Relaxed structures from a DFT study of H at the coincidence interface of Ir(111) with O-terminated α-quartz SiO2(0001)

They can include metastable forms and reference structures, such as a clean host or a free molecule. Learned potentials proposed many of the starting structures, and made any amorphous part.

A periodic cell (HIr78O48Si20), relaxed in r2SCAN with the first 25 atoms held:
147
Lattice="9.5154 2.3545 0 -6.7967 7.0634 0 0.8996 0.0481 23.8872" pbc="T T T"
Ir -0.681 1.996 0.01
Ir 1.991 2.03 0.013
Ir 4.711 2.02 0.024
Ir 7.373 2.006 0.012
Ir -2.09 4.313 0.049
Ir -0.788 6.667 0.036
Ir 4.712 6.738 0.035
Ir 0.621 4.396 0.058
Si 3.661 5.939 20.969
Si 1.976 1.242 21.064
Si 6.921 3.018 21.11
Si -1.114 5.531 21.125
O 3.867 4.544 21.793
O -5.101 6.904 21.824
O 6.925 4.425 21.892
O 2.847 6.952 21.947
O -1.066 4.178 21.991
O 1.692 2.418 22.22
O -1.355 6.789 22.16
O 6.952 1.861 22.285
Ir 4.201 4.455 23.779
Ir -5.232 6.776 23.821
Ir 6.935 4.45 23.862
Ir -2.529 6.747 23.866
Ir 2.864 6.812 23.873
Ir 3.336 1.254 2.138
Ir 4.689 3.609 2.119
Ir 7.424 3.607 2.119
Ir -4.816 5.968 2.136
Ir 0.626 5.969 2.126
Ir 1.991 8.317 2.12
Ir 0.628 1.232 2.195
Ir -0.734 3.588 2.201
Ir 2.006 3.606 2.185
Ir -2.107 5.931 2.21
Ir 6.042 5.939 2.174
Ir 3.328 5.957 2.154
Ir -0.737 8.303 2.229
Ir -2.102 2.804 4.367
Ir 0.627 2.803 4.399
Ir 3.34 2.8 4.376
Ir 6.057 2.804 4.388
Ir 8.779 2.806 4.371
Ir -3.458 5.169 4.391
Ir -0.741 5.154 4.382
Ir 1.982 5.16 4.387
Ir 4.693 5.152 4.386
Ir -4.823 7.505 4.375
Ir -2.094 7.514 4.411
Ir 0.625 7.513 4.384
Ir 3.341 7.502 4.403
Ir -0.744 2.019 6.62
Ir 1.984 2.023 6.623
Ir 4.697 2.023 6.613
Ir 7.413 2.025 6.62
Ir -2.096 4.365 6.626
Ir 0.624 4.376 6.611
Ir 3.347 4.375 6.615
Ir 6.049 4.376 6.593
Ir -6.18 6.726 6.6
Ir -3.449 6.725 6.624
Ir -0.73 6.741 6.606
Ir 1.978 6.72 6.616
Ir 4.699 6.726 6.614
Ir 0.609 1.242 8.782
Ir -0.767 3.582 8.823
Ir 4.694 3.572 8.815
Ir 7.425 3.581 8.819
Ir -4.826 5.948 8.766
Ir 0.621 5.936 8.832
Ir 6.092 5.938 8.832
Ir -2.105 5.951 8.848
Ir 1.976 8.256 8.841
Ir 3.326 1.222 8.862
Ir 1.955 3.583 8.865
Ir 3.346 5.906 8.87
Ir -0.74 8.267 8.861
Ir 6.084 2.786 10.945
Ir 8.772 2.755 10.94
Ir 1.918 0.502 10.962
Ir 0.557 2.844 10.983
Ir 3.335 2.815 10.989
Ir 2.003 5.143 11.015
Ir 4.767 5.128 10.977
Ir -3.488 5.249 10.971
Ir -0.775 5.188 10.961
Ir 3.381 7.494 10.961
Ir -2.098 7.539 11.057
Ir 0.624 7.493 11.05
Ir -2.103 2.862 11.261
O 0.321 0.237 12.688
O 4.877 7.616 12.725
O -0.58 2.708 12.811
O 5.959 5.23 12.812
O 2.017 5.046 13.033
O 0.744 7.422 13.028
O -2.19 7.677 13.046
O 3.312 2.901 13.077
H 2.823 3.759 13.33
Si -0.184 1.389 13.73
Si 5.502 6.519 13.765
Si 4.328 1.906 13.943
Si 1.052 6.074 13.859
O 5.612 2.789 14.341
O -0.299 5.279 14.277
O 1.07 1.811 14.637
O -2.844 4.874 14.612
O 8.158 3.171 14.66
O 4.392 5.914 14.748
O 1.843 6.463 15.217
O 3.581 1.477 15.302
Si -1.442 5.106 15.396
Si 6.776 2.907 15.454
Si 2.06 1.273 15.786
Si 3.222 5.923 15.853
O -5.005 6.788 16.137
O 6.779 1.563 16.337
O -1.215 3.775 16.293
O 6.543 4.168 16.444
O 3.015 4.41 16.383
O -1.412 6.375 16.403
O 1.818 2.161 17.103
O 3.6 6.89 17.073
Si 7.421 5.224 17.31
Si -0.642 7.489 17.305
Si 3.993 8.391 17.479
Si 2.424 3.559 17.635
O 0.613 6.875 18.127
O 2.734 9.195 18.068
O 6.392 6.1 18.183
O -1.075 2.138 18.304
O 1.216 4.355 18.345
O -1.736 8.103 18.33
O 3.631 3.245 18.646
O -4.373 5.989 18.609
Si 9.188 3.322 19.098
Si 1.224 5.769 19.136
Si -3.535 4.806 19.331
Si 4.447 2.082 19.407
O 2.758 5.959 19.612
O 0.99 1.542 19.825
O -2.216 5.479 19.959
O 8.231 2.727 20.237
O 5.649 2.814 20.171
O 3.484 1.349 20.483
O 0.327 5.752 20.46
O 5.123 6.471 20.505

A periodic cell (HIr78O48Si20), relaxed in r2SCAN with the first 25 atoms held:
147
Lattice="9.5154 2.3545 0 -6.7967 7.0634 0 0.8996 0.0481 23.8872" pbc="T T T"
Ir -0.681 1.996 0.01
Ir 1.991 2.03 0.013
Ir 4.711 2.02 0.024
Ir 7.373 2.006 0.012
Ir -2.09 4.313 0.049
Ir -0.788 6.667 0.036
Ir 4.712 6.738 0.035
Ir 0.621 4.396 0.058
Si 3.661 5.939 20.969
Si 1.976 1.242 21.064
Si 6.921 3.018 21.11
Si -1.114 5.531 21.125
O 3.867 4.544 21.793
O -5.101 6.904 21.824
O 6.925 4.425 21.892
O 2.847 6.952 21.947
O -1.066 4.178 21.991
O 1.692 2.418 22.22
O -1.355 6.789 22.16
O 6.952 1.861 22.285
Ir 4.201 4.455 23.779
Ir -5.232 6.776 23.821
Ir 6.935 4.45 23.862
Ir -2.529 6.747 23.866
Ir 2.864 6.812 23.873
Ir 3.33 1.258 2.139
Ir 4.681 3.615 2.118
Ir 7.415 3.612 2.119
Ir -4.821 5.972 2.137
Ir 0.62 5.973 2.126
Ir 1.981 8.324 2.117
Ir 0.62 1.236 2.194
Ir -0.741 3.592 2.203
Ir 1.999 3.61 2.184
Ir -2.114 5.937 2.209
Ir 6.035 5.945 2.175
Ir 3.322 5.962 2.157
Ir -0.746 8.308 2.227
Ir 1.957 0.453 4.375
Ir -2.117 2.813 4.366
Ir 0.613 2.813 4.402
Ir 3.324 2.809 4.375
Ir 6.041 2.811 4.389
Ir 8.763 2.816 4.371
Ir -3.475 5.181 4.391
Ir -0.756 5.162 4.383
Ir 1.971 5.171 4.383
Ir 4.676 5.163 4.389
Ir -2.111 7.525 4.41
Ir 0.609 7.519 4.378
Ir 3.321 7.516 4.395
Ir -0.765 2.034 6.626
Ir 1.961 2.037 6.627
Ir 4.676 2.041 6.611
Ir 7.392 2.039 6.617
Ir -2.119 4.383 6.615
Ir 0.603 4.393 6.608
Ir 3.322 4.388 6.615
Ir 6.028 4.391 6.587
Ir -6.203 6.74 6.598
Ir -3.473 6.745 6.625
Ir 1.953 6.738 6.615
Ir 4.676 6.741 6.618
Ir -0.753 6.759 6.603
Ir 0.586 1.264 8.794
Ir -0.793 3.599 8.833
Ir 4.652 3.586 8.819
Ir 7.395 3.602 8.822
Ir -4.856 5.978 8.77
Ir -2.136 5.98 8.843
Ir 0.585 5.954 8.825
Ir 6.037 5.971 8.793
Ir 1.943 8.283 8.839
Ir 3.294 1.245 8.888
Ir 1.929 3.59 8.869
Ir 3.312 5.929 8.863
Ir -0.772 8.29 8.868
Ir 6.052 2.814 10.947
Ir 1.867 0.526 10.985
Ir 3.321 2.837 11.028
Ir 8.73 2.8 10.956
Ir -2.187 2.889 11.027
Ir 0.494 2.852 11.016
Ir -0.813 5.189 10.954
Ir 1.953 5.162 10.988
Ir 4.715 5.164 10.977
Ir -3.53 5.259 10.96
Ir 3.337 7.508 10.958
Ir 0.592 7.51 11.05
Ir -2.129 7.551 11.068
O 0.364 0.23 12.659
O 4.918 7.618 12.739
O 6.027 5.246 12.773
O -0.241 2.777 12.919
O 0.781 7.413 13.032
O -2.174 7.678 13.04
O 3.327 2.947 13.064
O 2.018 5.066 13.054
H 2.505 4.194 13.308
Si -0.047 1.398 13.753
Si 5.564 6.503 13.75
Si 4.35 1.968 13.887
Si 1.062 6.119 13.926
O 5.7 2.794 14.243
O -0.251 5.301 14.35
O 8.232 3.211 14.635
O -2.793 4.868 14.606
O 1.208 1.65 14.698
O 4.447 5.914 14.745
O 1.919 6.502 15.23
O 3.72 1.533 15.316
Si 6.829 2.926 15.392
Si -1.427 5.121 15.435
Si 2.231 1.246 15.849
Si 3.297 5.945 15.866
O 6.805 1.582 16.293
O -1.198 3.8 16.338
O -4.773 6.766 16.25
O 6.57 4.179 16.397
O 3.063 4.439 16.393
O -1.409 6.4 16.427
O 1.916 2.171 17.128
O 3.657 6.915 17.084
Si 7.414 5.225 17.308
Si -0.634 7.541 17.29
Si 4.053 8.405 17.525
Si 2.458 3.598 17.645
O 2.77 9.236 18.026
O 0.609 6.929 18.14
O 6.367 6.095 18.176
O -1.1 2.139 18.32
O 1.228 4.399 18.313
O -1.739 8.171 18.296
O 3.639 3.318 18.698
O -4.404 5.979 18.732
Si 9.185 3.323 19.093
Si 1.222 5.803 19.127
Si 4.441 2.114 19.407
Si -3.532 4.776 19.361
O 2.758 5.991 19.611
O 0.975 1.548 19.838
O -2.204 5.456 19.955
O 8.223 2.709 20.222
O 5.643 2.818 20.189
O 3.478 1.353 20.466
O 0.326 5.756 20.454
O 5.148 6.426 20.539

A periodic cell (HIr78O48Si20), relaxed in r2SCAN with the first 25 atoms held:
147
Lattice="9.5154 2.3545 0 -6.7967 7.0634 0 0.8996 0.0481 23.8872" pbc="T T T"
Ir -0.681 1.996 0.01
Ir 1.991 2.03 0.013
Ir 4.711 2.02 0.024
Ir 7.373 2.006 0.012
Ir -2.09 4.313 0.049
Ir -0.788 6.667 0.036
Ir 4.712 6.738 0.035
Ir 0.621 4.396 0.058
Si 3.661 5.939 20.969
Si 1.976 1.242 21.064
Si 6.921 3.018 21.11
Si -1.114 5.531 21.125
O 3.867 4.544 21.793
O -5.101 6.904 21.824
O 6.925 4.425 21.892
O 2.847 6.952 21.947
O -1.066 4.178 21.991
O 1.692 2.418 22.22
O -1.355 6.789 22.16
O 6.952 1.861 22.285
Ir 4.201 4.455 23.779
Ir -5.232 6.776 23.821
Ir 6.935 4.45 23.862
Ir -2.529 6.747 23.866
Ir 2.864 6.812 23.873
Ir 3.353 1.244 2.135
Ir 4.704 3.598 2.123
Ir 7.442 3.599 2.119
Ir 3.348 5.949 2.147
Ir -4.799 5.959 2.135
Ir 0.643 5.957 2.127
Ir 2.005 8.308 2.116
Ir 0.646 1.22 2.194
Ir -0.717 3.577 2.201
Ir 2.023 3.597 2.184
Ir -2.09 5.922 2.216
Ir 6.061 5.928 2.176
Ir -0.721 8.29 2.228
Ir -2.066 2.778 4.364
Ir 0.666 2.781 4.397
Ir 3.379 2.782 4.374
Ir 6.098 2.777 4.395
Ir 8.816 2.779 4.373
Ir -3.423 5.144 4.393
Ir -0.702 5.133 4.381
Ir 2.026 5.141 4.382
Ir 4.73 5.125 4.39
Ir -4.787 7.483 4.374
Ir -2.054 7.495 4.412
Ir 0.663 7.485 4.376
Ir 3.376 7.479 4.395
Ir -0.68 1.978 6.615
Ir 2.041 1.989 6.614
Ir 4.745 1.985 6.618
Ir 7.469 1.987 6.613
Ir -2.047 4.333 6.611
Ir 0.677 4.345 6.604
Ir 3.399 4.338 6.622
Ir 6.103 4.34 6.6
Ir -6.115 6.69 6.605
Ir -3.399 6.691 6.626
Ir -0.68 6.707 6.608
Ir 2.037 6.687 6.617
Ir 4.75 6.698 6.608
Ir 0.692 1.191 8.809
Ir 3.425 1.214 8.841
Ir 7.499 3.532 8.81
Ir -0.661 3.555 8.765
Ir -4.742 5.893 8.802
Ir -2.031 5.922 8.848
Ir 0.7 5.912 8.832
Ir 6.153 5.878 8.795
Ir 2.046 8.23 8.842
Ir 2.041 3.55 8.879
Ir 4.754 3.554 8.858
Ir 3.4 5.882 8.879
Ir -0.666 8.236 8.868
Ir -0.676 5.114 10.937
Ir -4.718 7.468 10.93
Ir -1.948 2.723 10.969
Ir 8.888 2.707 10.959
Ir 0.668 2.763 11.002
Ir 3.425 2.783 11.015
Ir 6.162 2.777 10.96
Ir -3.331 5.07 10.974
Ir 2.044 5.107 11.034
Ir 4.859 5.119 11.009
Ir 0.694 7.463 11.045
Ir 3.486 7.472 11.003
Ir -2.022 7.482 11.065
O 5.759 6.119 12.658
O -0.715 2.754 12.786
O 9.22 2.54 12.94
O 3.367 2.805 12.957
O 1.848 5.03 12.976
O 0.713 7.414 13.011
O -2.037 7.626 13.039
O 3.95 7.794 13.143
H 3.277 8.601 13.29
Si -0.415 1.529 13.837
Si 4.327 1.886 13.873
Si 0.93 6.043 13.851
Si 5.142 6.944 13.92
O -0.477 5.336 14.279
O 5.569 2.802 14.387
O 0.992 1.799 14.571
O -3.127 5.338 14.627
O 4.422 5.932 14.926
O 8.01 3.521 14.952
O 3.517 1.419 15.198
O 1.771 6.382 15.197
Si -1.669 5.231 15.37
Si 6.634 2.966 15.587
Si 2.003 1.278 15.713
Si 3.14 5.914 15.909
O -1.608 3.804 16.143
O -5.099 6.796 16.101
O 2.993 4.412 16.448
O -0.034 8.616 16.35
O -1.461 6.39 16.475
O 6.293 4.1 16.695
O 1.793 2.153 17.049
O 3.441 6.949 17.104
Si 7.262 5.245 17.324
Si -0.645 7.491 17.338
Si 3.915 8.435 17.475
Si 2.386 3.526 17.654
O 9.485 2.227 18.047
O 0.616 6.86 18.136
O -1.079 2.252 18.236
O 6.312 6.132 18.257
O 1.177 4.325 18.364
O -1.718 8.111 18.375
O -4.437 6.026 18.603
O 3.573 3.201 18.681
Si 9.165 3.431 19.064
Si 1.221 5.747 19.139
Si 4.438 2.078 19.436
Si -3.581 4.876 19.363
O 2.759 5.924 19.614
O 0.983 1.581 19.827
O -2.239 5.525 19.974
O 5.622 2.827 20.206
O 8.207 2.807 20.192
O 3.488 1.322 20.507
O 0.327 5.748 20.466
O 5.105 6.54 20.556

A periodic cell (HIr78O48Si20), relaxed in r2SCAN with the first 25 atoms held:
147
Lattice="9.5154 2.3545 0 -6.7967 7.0634 0 0.8996 0.0481 23.8872" pbc="T T T"
Ir -0.681 1.996 0.01
Ir 1.991 2.03 0.013
Ir 4.711 2.02 0.024
Ir 7.373 2.006 0.012
Ir -2.09 4.313 0.049
Ir -0.788 6.667 0.036
Ir 4.712 6.738 0.035
Ir 0.621 4.396 0.058
Si 3.661 5.939 20.969
Si 1.976 1.242 21.064
Si 6.921 3.018 21.11
Si -1.114 5.531 21.125
O 3.867 4.544 21.793
O -5.101 6.904 21.824
O 6.925 4.425 21.892
O 2.847 6.952 21.947
O -1.066 4.178 21.991
O 1.692 2.418 22.22
O -1.355 6.789 22.16
O 6.952 1.861 22.285
Ir 4.201 4.455 23.779
Ir -5.232 6.776 23.821
Ir 6.935 4.45 23.862
Ir -2.529 6.747 23.866
Ir 2.864 6.812 23.873
Ir 3.355 1.244 2.136
Ir 4.706 3.598 2.123
Ir 7.443 3.599 2.12
Ir 3.349 5.949 2.147
Ir -4.797 5.959 2.136
Ir 0.644 5.957 2.127
Ir 2.007 8.309 2.116
Ir 0.648 1.22 2.194
Ir -0.715 3.577 2.201
Ir 2.026 3.597 2.183
Ir -2.088 5.922 2.216
Ir 6.062 5.929 2.176
Ir -0.719 8.29 2.229
Ir -2.063 2.779 4.365
Ir 0.67 2.782 4.397
Ir 3.382 2.783 4.375
Ir 6.101 2.777 4.396
Ir 8.82 2.78 4.374
Ir -3.42 5.145 4.395
Ir -0.699 5.133 4.382
Ir 2.029 5.142 4.382
Ir 4.733 5.126 4.391
Ir -4.784 7.484 4.374
Ir -2.051 7.495 4.413
Ir 0.667 7.485 4.376
Ir 3.38 7.48 4.395
Ir -0.674 1.979 6.616
Ir 2.046 1.989 6.614
Ir 4.748 1.985 6.619
Ir 7.473 1.988 6.612
Ir -2.042 4.334 6.612
Ir 0.682 4.346 6.605
Ir 3.402 4.338 6.624
Ir 6.108 4.34 6.602
Ir -6.111 6.691 6.607
Ir -3.395 6.691 6.628
Ir -0.675 6.708 6.608
Ir 2.042 6.688 6.618
Ir 4.755 6.698 6.61
Ir 0.701 1.192 8.809
Ir 3.43 1.215 8.844
Ir 7.503 3.534 8.804
Ir -0.655 3.557 8.766
Ir -4.738 5.892 8.809
Ir -2.025 5.924 8.849
Ir 0.707 5.913 8.833
Ir 6.158 5.881 8.795
Ir 2.054 8.228 8.843
Ir 2.047 3.552 8.881
Ir 4.758 3.556 8.858
Ir 3.406 5.887 8.888
Ir -0.66 8.236 8.868
Ir 8.89 2.711 10.949
Ir -0.668 5.113 10.939
Ir -4.709 7.469 10.935
Ir -1.943 2.722 10.965
Ir 0.676 2.761 11.005
Ir 3.432 2.788 11.017
Ir 6.169 2.779 10.957
Ir -3.321 5.068 10.976
Ir 2.049 5.109 11.038
Ir 4.866 5.122 11.012
Ir 0.7 7.461 11.044
Ir 3.502 7.482 11.025
Ir -2.015 7.485 11.064
O 5.777 6.107 12.65
O -0.716 2.732 12.805
O 9.147 2.529 12.972
O 3.394 2.821 12.96
O 1.842 5.025 12.979
O 0.712 7.409 13.009
O -2.024 7.636 13.037
O 3.956 7.842 13.106
H 3.034 8.804 13.212
Si -0.412 1.543 13.877
Si 4.355 1.9 13.872
Si 0.922 6.038 13.852
Si 5.117 6.976 13.875
O -0.488 5.332 14.267
O 5.607 2.81 14.378
O 1.029 1.757 14.544
O -3.138 5.346 14.601
O 4.404 5.964 14.895
O 8.04 3.53 15.011
O 3.551 1.441 15.205
O 1.751 6.377 15.204
Si -1.689 5.236 15.353
Si 6.641 2.974 15.606
Si 2.037 1.278 15.713
Si 3.14 5.934 15.897
O -1.623 3.812 16.135
O -5.054 6.804 16.123
O 6.758 1.558 16.362
O 3.015 4.432 16.449
O -1.466 6.394 16.461
O 6.283 4.109 16.705
O 1.794 2.178 17.025
O 3.435 6.969 17.094
Si 7.253 5.26 17.324
Si -0.653 7.487 17.336
Si 3.918 8.448 17.482
Si 2.397 3.54 17.643
O 9.483 2.252 18.03
O 0.608 6.86 18.137
O -1.089 2.272 18.244
O 6.301 6.152 18.251
O 1.185 4.332 18.356
O -1.727 8.103 18.375
O -4.458 6.033 18.632
O 3.575 3.2 18.675
Si 9.161 3.444 19.061
Si 1.221 5.75 19.137
Si 4.437 2.077 19.435
Si -3.587 4.882 19.372
O 2.76 5.931 19.613
O 0.982 1.586 19.827
O -2.241 5.527 19.977
O 5.623 2.824 20.205
O 8.206 2.811 20.188
O 3.488 1.325 20.509
O 0.328 5.744 20.465
O 5.11 6.534 20.564

A periodic cell (HIr78O48Si20), relaxed in r2SCAN with the first 25 atoms held:
147
Lattice="9.5154 2.3545 0 -6.7967 7.0634 0 0.8996 0.0481 23.8872" pbc="T T T"
Ir -0.681 1.996 0.01
Ir 1.991 2.03 0.013
Ir 4.711 2.02 0.024
Ir 7.373 2.006 0.012
Ir -2.09 4.313 0.049
Ir -0.788 6.667 0.036
Ir 4.712 6.738 0.035
Ir 0.621 4.396 0.058
Si 3.661 5.939 20.969
Si 1.976 1.242 21.064
Si 6.921 3.018 21.11
Si -1.114 5.531 21.125
O 3.867 4.544 21.793
O -5.101 6.904 21.824
O 6.925 4.425 21.892
O 2.847 6.952 21.947
O -1.066 4.178 21.991
O 1.692 2.418 22.22
O -1.355 6.789 22.16
O 6.952 1.861 22.285
Ir 4.201 4.455 23.779
Ir -5.232 6.776 23.821
Ir 6.935 4.45 23.862
Ir -2.529 6.747 23.866
Ir 2.864 6.812 23.873
Ir 3.335 1.254 2.139
Ir 4.687 3.611 2.118
Ir 7.422 3.606 2.118
Ir -4.82 5.968 2.138
Ir 0.625 5.969 2.127
Ir 1.99 8.321 2.12
Ir 0.628 1.232 2.194
Ir -0.736 3.587 2.202
Ir 2.005 3.608 2.183
Ir -2.108 5.93 2.211
Ir 6.04 5.939 2.174
Ir 3.328 5.956 2.152
Ir -0.739 8.304 2.228
Ir -2.106 2.805 4.366
Ir 0.625 2.807 4.397
Ir 3.336 2.802 4.376
Ir 6.052 2.802 4.39
Ir 8.775 2.808 4.368
Ir -3.46 5.169 4.389
Ir -0.744 5.155 4.386
Ir 1.979 5.159 4.388
Ir 4.69 5.152 4.389
Ir -4.824 7.507 4.376
Ir -2.096 7.516 4.411
Ir 0.62 7.513 4.383
Ir 3.339 7.502 4.404
Ir -0.748 2.009 6.606
Ir 1.977 2.024 6.619
Ir 4.69 2.026 6.616
Ir 7.408 2.026 6.624
Ir -2.1 4.364 6.63
Ir 0.619 4.38 6.614
Ir 3.342 4.377 6.617
Ir 6.046 4.378 6.593
Ir -6.184 6.727 6.603
Ir -3.466 6.731 6.611
Ir -0.736 6.743 6.61
Ir 1.981 6.727 6.601
Ir 4.698 6.726 6.617
Ir 0.607 1.253 8.782
Ir -0.765 3.58 8.821
Ir 4.676 3.57 8.829
Ir 7.419 3.586 8.816
Ir 0.623 5.939 8.837
Ir 6.089 5.938 8.837
Ir -4.829 5.95 8.772
Ir -2.122 5.956 8.84
Ir 1.959 8.26 8.835
Ir 3.321 1.232 8.883
Ir 1.955 3.588 8.884
Ir 3.334 5.904 8.876
Ir -0.754 8.263 8.862
Ir 6.081 2.79 10.947
Ir 8.763 2.758 10.933
Ir 1.897 0.496 10.97
Ir 0.548 2.841 10.993
Ir 3.33 2.813 11.021
Ir 4.764 5.137 10.985
Ir -3.518 5.241 10.963
Ir -0.788 5.186 10.952
Ir 1.992 5.157 11.022
Ir 3.36 7.502 10.951
Ir -2.108 7.534 11.053
Ir 0.613 7.505 11.054
Ir -2.107 2.842 11.264
H -0.947 5.208 12.517
O 0.335 0.214 12.67
O -0.579 2.671 12.809
O 5.987 5.226 12.805
O -4.56 5.273 12.753
O 3.344 2.824 12.97
O 2.026 5.184 12.96
O 0.686 7.48 13.027
O -2.129 7.602 13.017
Si -0.175 1.356 13.734
Si 5.591 6.526 13.78
Si 4.329 1.891 13.854
Si 1.107 6.162 13.87
O 5.633 2.753 14.285
O -0.131 5.311 14.479
O 1.072 1.777 14.634
O -2.702 4.869 14.556
O 8.163 3.135 14.651
O 4.536 5.929 14.817
O 2.008 6.611 15.136
O 3.607 1.455 15.236
Si 6.766 2.874 15.426
Si -1.377 5.096 15.463
Si 2.102 1.276 15.762
Si 3.299 5.961 15.845
O -4.958 6.795 16.152
O -1.21 3.743 16.332
O -0.039 8.591 16.31
O 6.546 4.13 16.434
O 3.006 4.463 16.371
O -1.451 6.347 16.488
O 1.866 2.18 17.071
O 3.643 6.898 17.101
Si 7.399 5.191 17.319
Si -0.652 7.49 17.323
Si 4.022 8.406 17.488
Si 2.437 3.587 17.61
O 0.616 6.887 18.136
O 2.749 9.202 18.063
O 6.368 6.08 18.182
O -1.111 2.117 18.336
O 1.218 4.359 18.336
O -1.729 8.129 18.345
O 3.638 3.277 18.637
O -4.359 6.003 18.634
Si 9.184 3.308 19.107
Si 1.224 5.769 19.133
Si -3.535 4.797 19.331
Si 4.441 2.112 19.406
O 2.756 5.958 19.617
O 0.982 1.54 19.833
O -2.21 5.461 19.957
O 8.233 2.7 20.249
O 5.643 2.838 20.179
O 3.481 1.373 20.482
O 0.328 5.75 20.462
O 5.125 6.471 20.514

A periodic cell (HIr77O48Si20), relaxed in r2SCAN with the first 25 atoms held:
146
Lattice="9.5154 2.3545 0 -6.7967 7.0634 0 0.8996 0.0481 23.8872" pbc="T T T"
Ir -0.681 1.996 0.01
Ir 1.991 2.03 0.013
Ir 4.711 2.02 0.024
Ir 7.373 2.006 0.012
Ir -2.09 4.313 0.049
Ir -0.788 6.667 0.036
Ir 4.712 6.738 0.035
Ir 0.621 4.396 0.058
Si 3.661 5.939 20.969
Si 1.976 1.242 21.064
Si 6.921 3.018 21.11
Si -1.114 5.531 21.125
O 3.867 4.544 21.793
O -5.101 6.904 21.824
O 6.925 4.425 21.892
O 2.847 6.952 21.947
O -1.066 4.178 21.991
O 1.692 2.418 22.22
O -1.355 6.789 22.16
O 6.952 1.861 22.285
Ir 4.201 4.455 23.779
Ir -5.232 6.776 23.821
Ir 6.935 4.45 23.862
Ir -2.529 6.747 23.866
Ir 2.864 6.812 23.873
Ir 3.329 1.27 2.147
Ir 4.675 3.618 2.121
Ir 7.415 3.615 2.123
Ir -4.823 5.979 2.14
Ir 0.618 5.978 2.129
Ir 1.986 8.327 2.122
Ir 0.619 1.245 2.197
Ir -0.743 3.598 2.205
Ir 1.996 3.624 2.192
Ir -2.117 5.941 2.213
Ir 3.322 5.966 2.158
Ir 6.031 5.95 2.182
Ir -0.747 8.315 2.237
Ir 1.954 0.461 4.38
Ir -2.119 2.827 4.369
Ir 0.606 2.828 4.404
Ir 3.312 2.82 4.391
Ir 6.038 2.824 4.394
Ir 8.76 2.829 4.378
Ir -3.476 5.192 4.403
Ir -0.762 5.176 4.392
Ir 1.967 5.196 4.404
Ir 4.687 5.173 4.409
Ir -2.115 7.536 4.422
Ir 0.605 7.534 4.386
Ir 3.323 7.527 4.406
Ir -0.762 2.049 6.636
Ir 1.962 2.057 6.624
Ir 4.678 2.064 6.616
Ir 7.393 2.061 6.637
Ir -2.125 4.394 6.643
Ir 0.598 4.407 6.615
Ir 3.323 4.406 6.603
Ir 6.029 4.409 6.612
Ir -6.209 6.765 6.61
Ir -3.485 6.76 6.643
Ir -0.76 6.775 6.623
Ir 1.949 6.754 6.624
Ir 4.666 6.765 6.632
Ir 0.559 1.261 8.831
Ir 4.628 3.624 8.815
Ir 7.4 3.627 8.837
Ir -4.885 5.987 8.809
Ir 0.587 5.985 8.84
Ir 3.285 1.273 8.885
Ir -0.797 3.6 8.852
Ir 1.93 3.636 8.874
Ir -2.142 5.993 8.852
Ir 3.301 5.978 8.915
Ir 6.039 5.99 8.852
Ir -0.776 8.336 8.872
Ir 1.922 8.353 8.855
Ir 1.851 0.508 10.962
Ir 0.576 2.848 10.98
Ir 3.283 2.851 11.014
Ir 6.001 2.879 10.955
Ir -0.809 5.209 10.976
Ir 1.937 5.202 11.009
Ir 4.701 5.218 11.009
Ir -3.536 5.252 10.983
Ir -2.145 7.567 11.036
Ir 3.238 7.613 10.992
Ir 0.561 7.545 11.054
Ir -2.176 2.899 11.156
H 7.472 2.212 11.518
O -0.633 2.202 12.513
O 3.256 9.223 12.454
O 6.03 5.208 12.82
O 1.893 5.096 12.944
O -4.014 5.407 12.885
O 3.408 2.884 12.961
O 0.612 7.417 13.033
O -2.163 7.609 12.988
Si -0.12 0.942 13.461
Si 4.331 1.892 13.848
Si 0.955 6.062 13.84
Si 5.647 6.473 13.845
O 5.657 2.699 14.302
O -0.375 5.222 14.261
O 1.068 1.535 14.372
O 8.236 2.775 14.441
O 4.309 5.982 14.583
O -2.814 4.576 14.968
O 3.565 1.441 15.198
O 1.778 6.418 15.187
Si 6.882 2.799 15.343
Si -1.368 5.036 15.52
Si 2.032 1.217 15.629
Si 3.204 5.9 15.754
O -5.003 6.76 16.106
O 6.81 4.175 16.207
O 3.045 4.394 16.31
O 6.812 1.572 16.383
O -1.37 6.381 16.413
O -0.968 3.8 16.484
O 1.724 2.193 16.877
O 3.617 6.841 16.987
Si -1.976 2.806 17.277
Si -0.586 7.471 17.327
Si 4.036 8.322 17.432
Si 2.419 3.506 17.517
O 0.677 6.824 18.104
O 2.791 9.073 18.118
O 6.449 5.967 18.166
O -1.071 1.986 18.299
O 1.27 4.297 18.331
O -1.649 8.035 18.407
O 3.627 3.104 18.507
O -4.291 5.888 18.517
Si 9.212 3.213 19.113
Si 1.246 5.708 19.121
Si -3.493 4.711 19.285
Si 4.464 2.055 19.394
O 2.769 5.92 19.615
O 1.003 1.496 19.811
O -2.207 5.418 19.953
O 5.638 2.848 20.165
O 8.243 2.671 20.272
O 0.326 5.72 20.438
O 3.491 1.366 20.496
O 5.126 6.441 20.474
